Relaxed structures from a DFT study of CF4 adsorbed on bare NiSi(010), in the setting Pnma, whose b is the shortest axis

They can include metastable forms and reference structures, such as a clean host or a free molecule. Learned potentials proposed many of the starting structures, and made any amorphous part.

A slab (CF4Ni40Si40), relaxed in r2SCAN+rVV10 with the first 32 atoms held:
85
Lattice="10.1792 0 0 0 11.0949 0 0 0 24" pbc="T T F"
Si 4.181 0.468 5
Si 9.271 0.468 5
Si 1.636 2.305 5
Si 6.726 2.305 5
Ni 5.048 3.819 5
Ni 10.138 3.819 5
Ni 2.503 4.502 5
Ni 7.593 4.502 5
Si 4.181 6.016 5
Si 9.271 6.016 5
Si 1.636 7.853 5
Si 6.726 7.853 5
Ni 5.048 9.367 5
Ni 10.138 9.367 5
Ni 2.503 10.049 5
Ni 7.593 10.049 5
Ni 2.586 1.046 6.674
Ni 7.676 1.046 6.674
Ni 0.041 1.728 6.674
Ni 5.131 1.728 6.674
Si 3.453 3.242 6.674
Si 8.543 3.242 6.674
Si 0.908 5.079 6.674
Si 5.998 5.079 6.674
Ni 2.586 6.593 6.674
Ni 7.676 6.593 6.674
Ni 0.041 7.276 6.674
Ni 5.131 7.276 6.674
Si 3.453 8.79 6.674
Si 8.543 8.79 6.674
Si 0.908 10.627 6.674
Si 5.998 10.627 6.674
Si 4.183 5.867 8.211
Si 9.27 5.866 8.21
Si 1.637 8.004 8.21
Si 6.726 8.001 8.211
Si 4.164 0.562 8.419
Si 9.255 0.562 8.42
Si 1.621 2.212 8.42
Si 6.71 2.213 8.418
Ni 5.029 3.734 8.371
Ni 10.119 3.733 8.375
Ni 2.474 4.413 8.352
Ni 7.562 4.413 8.35
Ni 5.018 9.455 8.352
Ni 10.108 9.458 8.356
Ni 2.485 10.136 8.372
Ni 7.575 10.135 8.372
Ni 2.587 6.61 9.663
Ni 7.675 6.608 9.665
Ni 0.041 7.26 9.662
Ni 5.131 7.259 9.667
Si 0.887 5.155 9.927
Si 5.976 5.151 9.929
Si 3.429 8.717 9.93
Si 8.518 8.713 9.926
Ni 2.539 1.098 10.238
Ni 7.626 1.098 10.234
Ni 5.085 1.678 10.233
Ni 10.171 1.679 10.235
Si 3.484 3.322 10.162
Si 8.562 3.319 10.163
Si 6.026 10.549 10.158
Si 0.94 10.551 10.167
Ni 2.466 4.928 11.537
Ni 7.554 4.926 11.542
Ni 5.011 8.945 11.538
Ni 10.098 8.943 11.533
Si 4.137 0.022 11.622
Si 9.214 0.019 11.616
Si 6.676 2.75 11.64
Si 1.585 2.759 11.618
Ni 4.971 4.171 11.613
Ni 10.057 4.172 11.605
Si 4.274 6.397 11.616
Si 9.361 6.398 11.611
Si 1.725 7.469 11.611
Si 6.815 7.469 11.615
Ni 2.428 9.695 11.618
Ni 7.512 9.695 11.609
F 1.826 10.348 14.531
F 0.616 1.046 14.611
F 2.769 1.19 14.748
C 1.712 0.46 15.071
F 1.636 0.348 16.385

A slab (CF4Ni40Si40), relaxed in r2SCAN+rVV10 with the first 32 atoms held:
85
Lattice="10.1792 0 0 0 11.0949 0 0 0 24" pbc="T T F"
Si 4.181 0.468 5
Si 9.271 0.468 5
Si 1.636 2.305 5
Si 6.726 2.305 5
Ni 5.048 3.819 5
Ni 10.138 3.819 5
Ni 2.503 4.502 5
Ni 7.593 4.502 5
Si 4.181 6.016 5
Si 9.271 6.016 5
Si 1.636 7.853 5
Si 6.726 7.853 5
Ni 5.048 9.367 5
Ni 10.138 9.367 5
Ni 2.503 10.049 5
Ni 7.593 10.049 5
Ni 2.586 1.046 6.674
Ni 7.676 1.046 6.674
Ni 0.041 1.728 6.674
Ni 5.131 1.728 6.674
Si 3.453 3.242 6.674
Si 8.543 3.242 6.674
Si 0.908 5.079 6.674
Si 5.998 5.079 6.674
Ni 2.586 6.593 6.674
Ni 7.676 6.593 6.674
Ni 0.041 7.276 6.674
Ni 5.131 7.276 6.674
Si 3.453 8.79 6.674
Si 8.543 8.79 6.674
Si 0.908 10.627 6.674
Si 5.998 10.627 6.674
Si 4.183 5.867 8.211
Si 9.27 5.866 8.21
Si 1.637 8.003 8.211
Si 6.726 8.001 8.211
Si 4.164 0.562 8.42
Si 9.255 0.562 8.42
Si 1.621 2.213 8.42
Si 6.709 2.214 8.418
Ni 5.029 3.734 8.372
Ni 10.119 3.733 8.373
Ni 2.474 4.413 8.351
Ni 7.562 4.413 8.351
Ni 5.018 9.456 8.351
Ni 10.109 9.457 8.356
Ni 2.485 10.136 8.371
Ni 7.574 10.135 8.373
Ni 2.587 6.609 9.663
Ni 7.676 6.608 9.666
Ni 0.042 7.259 9.663
Ni 5.131 7.259 9.667
Si 0.887 5.153 9.928
Si 5.976 5.152 9.929
Si 3.431 8.717 9.93
Si 8.519 8.714 9.927
Ni 2.54 1.099 10.236
Ni 7.625 1.098 10.232
Ni 5.083 1.679 10.233
Ni 10.172 1.679 10.235
Si 3.479 3.322 10.163
Si 8.564 3.319 10.163
Si 0.942 10.55 10.167
Si 6.02 10.551 10.16
Ni 2.465 4.928 11.54
Ni 7.554 4.925 11.541
Ni 5.01 8.946 11.539
Ni 10.1 8.946 11.533
Si 4.134 0.026 11.632
Si 9.214 0.022 11.614
Si 1.586 2.754 11.628
Si 6.674 2.751 11.635
Ni 4.97 4.171 11.611
Ni 10.058 4.17 11.607
Si 4.272 6.398 11.615
Si 9.361 6.396 11.612
Si 1.724 7.468 11.609
Si 6.816 7.472 11.614
Ni 2.429 9.694 11.617
Ni 7.512 9.698 11.606
F 1.102 0.517 14.466
F 2.206 9.765 14.697
F 0.075 9.804 15.069
C 1.201 10.49 15.17
F 1.43 10.786 16.437

A slab (CF4Ni40Si40), relaxed in r2SCAN+rVV10 with the first 32 atoms held:
85
Lattice="10.1792 0 0 0 11.0949 0 0 0 24" pbc="T T F"
Si 4.181 0.468 5
Si 9.271 0.468 5
Si 1.636 2.305 5
Si 6.726 2.305 5
Ni 5.048 3.819 5
Ni 10.138 3.819 5
Ni 2.503 4.502 5
Ni 7.593 4.502 5
Si 4.181 6.016 5
Si 9.271 6.016 5
Si 1.636 7.853 5
Si 6.726 7.853 5
Ni 5.048 9.367 5
Ni 10.138 9.367 5
Ni 2.503 10.049 5
Ni 7.593 10.049 5
Ni 2.586 1.046 6.674
Ni 7.676 1.046 6.674
Ni 0.041 1.728 6.674
Ni 5.131 1.728 6.674
Si 3.453 3.242 6.674
Si 8.543 3.242 6.674
Si 0.908 5.079 6.674
Si 5.998 5.079 6.674
Ni 2.586 6.593 6.674
Ni 7.676 6.593 6.674
Ni 0.041 7.276 6.674
Ni 5.131 7.276 6.674
Si 3.453 8.79 6.674
Si 8.543 8.79 6.674
Si 0.908 10.627 6.674
Si 5.998 10.627 6.674
Si 4.183 5.866 8.21
Si 9.27 5.866 8.21
Si 1.637 8.004 8.21
Si 6.726 8.002 8.21
Si 4.164 0.562 8.419
Si 9.255 0.563 8.42
Si 1.62 2.212 8.42
Si 6.71 2.213 8.418
Ni 5.03 3.734 8.371
Ni 10.119 3.733 8.374
Ni 2.474 4.413 8.352
Ni 7.562 4.413 8.351
Ni 5.018 9.456 8.353
Ni 10.108 9.458 8.355
Ni 2.484 10.136 8.373
Ni 7.575 10.135 8.371
Ni 2.587 6.609 9.662
Ni 7.675 6.608 9.665
Ni 0.041 7.26 9.661
Ni 5.131 7.259 9.666
Si 0.886 5.155 9.927
Si 5.976 5.151 9.929
Si 3.429 8.716 9.93
Si 8.518 8.714 9.927
Ni 2.538 1.098 10.238
Ni 7.627 1.099 10.234
Ni 5.085 1.678 10.232
Ni 10.171 1.679 10.236
Si 3.484 3.322 10.163
Si 8.563 3.32 10.164
Si 0.939 10.549 10.168
Si 6.028 10.549 10.16
Ni 2.466 4.93 11.538
Ni 7.554 4.928 11.542
Ni 5.011 8.944 11.537
Ni 10.098 8.941 11.535
Si 4.136 0.02 11.618
Si 9.215 0.019 11.619
Si 1.585 2.76 11.619
Si 6.676 2.751 11.638
Ni 4.971 4.173 11.613
Ni 10.057 4.174 11.606
Si 4.274 6.398 11.615
Si 9.361 6.4 11.611
Si 1.725 7.466 11.61
Si 6.816 7.468 11.615
Ni 2.428 9.693 11.618
Ni 7.513 9.694 11.61
F 0.797 0.905 14.556
F 1.987 10.192 14.594
F 2.936 1.026 14.851
C 1.849 0.314 15.106
F 1.673 0.224 16.412

A slab (CF4Ni40Si40), relaxed in r2SCAN+rVV10 with the first 32 atoms held:
85
Lattice="10.1792 0 0 0 11.0949 0 0 0 24" pbc="T T F"
Si 4.181 0.468 5
Si 9.271 0.468 5
Si 1.636 2.305 5
Si 6.726 2.305 5
Ni 5.048 3.819 5
Ni 10.138 3.819 5
Ni 2.503 4.502 5
Ni 7.593 4.502 5
Si 4.181 6.016 5
Si 9.271 6.016 5
Si 1.636 7.853 5
Si 6.726 7.853 5
Ni 5.048 9.367 5
Ni 10.138 9.367 5
Ni 2.503 10.049 5
Ni 7.593 10.049 5
Ni 2.586 1.046 6.674
Ni 7.676 1.046 6.674
Ni 0.041 1.728 6.674
Ni 5.131 1.728 6.674
Si 3.453 3.242 6.674
Si 8.543 3.242 6.674
Si 0.908 5.079 6.674
Si 5.998 5.079 6.674
Ni 2.586 6.593 6.674
Ni 7.676 6.593 6.674
Ni 0.041 7.276 6.674
Ni 5.131 7.276 6.674
Si 3.453 8.79 6.674
Si 8.543 8.79 6.674
Si 0.908 10.627 6.674
Si 5.998 10.627 6.674
Si 4.181 5.868 8.211
Si 9.272 5.866 8.211
Si 1.638 8.001 8.211
Si 6.726 8.002 8.21
Si 4.164 0.56 8.417
Si 9.255 0.561 8.42
Si 1.619 2.212 8.42
Si 6.71 2.212 8.419
Ni 5.03 3.734 8.372
Ni 10.119 3.734 8.371
Ni 2.473 4.414 8.351
Ni 7.564 4.412 8.356
Ni 5.018 9.455 8.351
Ni 10.108 9.455 8.351
Ni 2.484 10.134 8.372
Ni 7.574 10.135 8.373
Ni 2.586 6.609 9.668
Ni 7.676 6.61 9.664
Ni 0.042 7.26 9.665
Ni 5.131 7.261 9.666
Si 0.886 5.152 9.93
Si 5.974 5.155 9.927
Si 3.431 8.717 9.929
Si 8.522 8.717 9.928
Ni 2.539 1.095 10.232
Ni 7.628 1.094 10.233
Ni 5.081 1.676 10.231
Ni 10.175 1.676 10.237
Si 3.477 3.317 10.159
Si 8.577 3.319 10.168
Si 0.934 10.548 10.162
Si 6.021 10.549 10.162
Ni 2.466 4.921 11.538
Ni 7.556 4.922 11.534
Ni 5.01 8.944 11.541
Ni 10.1 8.943 11.541
Si 4.131 0.024 11.634
Si 9.221 0.022 11.631
Si 1.591 2.748 11.629
Si 6.67 2.75 11.612
Ni 4.968 4.17 11.606
Ni 10.065 4.175 11.618
Si 4.271 6.396 11.613
Si 9.358 6.401 11.61
Si 1.728 7.473 11.615
Si 6.817 7.474 11.612
Ni 2.425 9.699 11.61
Ni 7.514 9.7 11.607
F 8.602 2.216 14.555
F 9.9 3.945 14.638
F 7.784 4.161 15.033
C 8.832 3.367 15.172
F 9.051 3.142 16.456

A slab (CF4Ni40Si40), relaxed in rev-vdW-DF2 with the first 32 atoms held:
85
Lattice="10.2708 0 0 0 11.1947 0 0 0 24.216" pbc="T T F"
Si 4.219 0.472 5.045
Si 9.354 0.472 5.045
Si 1.651 2.326 5.045
Si 6.787 2.326 5.045
Ni 5.093 3.853 5.045
Ni 10.229 3.853 5.045
Ni 2.526 4.543 5.045
Ni 7.661 4.543 5.045
Si 4.219 6.07 5.045
Si 9.354 6.07 5.045
Si 1.651 7.924 5.045
Si 6.787 7.924 5.045
Ni 5.093 9.451 5.045
Ni 10.229 9.451 5.045
Ni 2.526 10.139 5.045
Ni 7.661 10.139 5.045
Ni 2.609 1.055 6.734
Ni 7.745 1.055 6.734
Ni 0.041 1.744 6.734
Ni 5.177 1.744 6.734
Si 3.484 3.271 6.734
Si 8.62 3.271 6.734
Si 0.916 5.125 6.734
Si 6.052 5.125 6.734
Ni 2.609 6.652 6.734
Ni 7.745 6.652 6.734
Ni 0.041 7.341 6.734
Ni 5.177 7.341 6.734
Si 3.484 8.869 6.734
Si 8.62 8.869 6.734
Si 0.916 10.723 6.734
Si 6.052 10.723 6.734
Si 4.198 0.469 8.409
Si 9.334 0.469 8.41
Si 1.63 2.33 8.41
Si 6.766 2.33 8.409
Ni 5.079 3.853 8.413
Ni 10.214 3.853 8.414
Ni 2.511 4.54 8.413
Ni 7.646 4.54 8.413
Si 4.199 6.062 8.405
Si 9.334 6.062 8.406
Si 1.631 7.931 8.406
Si 6.767 7.931 8.406
Ni 5.079 9.453 8.413
Ni 10.214 9.454 8.414
Ni 2.511 10.14 8.415
Ni 7.647 10.14 8.413
Ni 2.595 1.077 10.093
Ni 7.73 1.077 10.09
Ni 0.026 1.723 10.092
Ni 5.164 1.723 10.089
Si 3.496 3.271 10.107
Si 8.628 3.27 10.108
Si 0.925 5.129 10.104
Si 6.061 5.128 10.104
Ni 2.597 6.672 10.08
Ni 7.731 6.673 10.082
Ni 0.028 7.32 10.081
Ni 5.165 7.319 10.081
Si 3.494 8.862 10.102
Si 8.627 8.864 10.103
Si 0.926 10.725 10.107
Si 6.063 10.723 10.106
Ni 2.491 10.129 11.649
Si 4.228 0.388 11.732
Si 9.357 0.389 11.735
Si 1.656 2.414 11.732
Si 6.792 2.407 11.739
Ni 5.057 3.863 11.656
Ni 10.191 3.864 11.654
Ni 2.49 4.547 11.652
Ni 7.625 4.544 11.654
Si 4.228 6.001 11.738
Si 9.361 6.001 11.737
Si 1.659 7.992 11.735
Si 6.795 7.991 11.738
Ni 5.058 9.448 11.651
Ni 10.193 9.448 11.65
Ni 7.623 10.129 11.655
F 0.849 0.73 15.11
F 2.221 10.228 15.089
F 3 1.064 15.255
C 1.998 0.249 15.596
F 1.92 0.17 16.926

A slab (CF4Ni40Si40), relaxed in vdW-DF2 with the first 32 atoms held:
85
Lattice="10.5823 0 0 0 11.5342 0 0 0 24.9504" pbc="T T F"
Si 4.347 0.486 5.198
Si 9.638 0.486 5.198
Si 1.701 2.396 5.198
Si 6.992 2.396 5.198
Ni 5.248 3.97 5.198
Ni 10.54 3.97 5.198
Ni 2.602 4.68 5.198
Ni 7.894 4.68 5.198
Si 4.347 6.254 5.198
Si 9.638 6.254 5.198
Si 1.701 8.164 5.198
Si 6.992 8.164 5.198
Ni 5.248 9.738 5.198
Ni 10.54 9.738 5.198
Ni 2.602 10.447 5.198
Ni 7.894 10.447 5.198
Ni 2.688 1.087 6.938
Ni 7.98 1.087 6.938
Ni 0.043 1.796 6.938
Ni 5.334 1.796 6.938
Si 3.59 3.37 6.938
Si 8.881 3.37 6.938
Si 0.944 5.28 6.938
Si 6.236 5.28 6.938
Ni 2.688 6.854 6.938
Ni 7.98 6.854 6.938
Ni 0.043 7.564 6.938
Ni 5.334 7.564 6.938
Si 3.59 9.138 6.938
Si 8.881 9.138 6.938
Si 0.944 11.048 6.938
Si 6.236 11.048 6.938
Si 4.309 0.466 8.646
Si 9.601 0.467 8.647
Si 1.664 2.417 8.647
Si 6.956 2.418 8.646
Si 4.31 6.232 8.645
Si 9.601 6.232 8.646
Si 1.664 8.186 8.646
Si 6.956 8.185 8.646
Ni 5.251 4 8.664
Ni 10.542 4 8.665
Ni 2.605 4.65 8.665
Ni 7.896 4.65 8.664
Ni 5.251 9.768 8.664
Ni 10.542 9.769 8.666
Ni 2.605 10.418 8.665
Ni 7.896 10.418 8.664
Ni 2.654 1.141 10.382
Ni 7.943 1.14 10.379
Ni 0.006 1.745 10.382
Ni 5.3 1.745 10.377
Si 3.614 3.331 10.398
Si 8.9 3.329 10.399
Si 0.965 5.325 10.397
Si 6.257 5.322 10.398
Ni 2.654 6.906 10.375
Ni 7.944 6.906 10.377
Ni 0.007 7.512 10.376
Ni 5.3 7.511 10.376
Si 3.612 9.093 10.396
Si 8.9 9.095 10.397
Si 0.966 11.09 10.399
Si 6.258 11.088 10.398
Ni 5.226 3.997 11.929
Ni 10.514 3.999 11.926
Ni 2.581 4.661 11.925
Ni 7.871 4.657 11.928
Ni 5.227 9.759 11.926
Ni 10.516 9.76 11.924
Ni 2.583 10.42 11.923
Ni 7.869 10.419 11.928
Si 4.334 0.365 12.062
Si 9.616 0.364 12.063
Si 1.683 2.526 12.056
Si 6.975 2.516 12.07
Si 4.332 6.139 12.068
Si 9.62 6.139 12.067
Si 1.685 8.28 12.066
Si 6.976 8.278 12.069
F 0.707 0.904 15.405
F 2.143 10.763 15.359
F 2.874 1.305 15.516
C 1.891 0.452 15.877
F 1.837 0.369 17.222
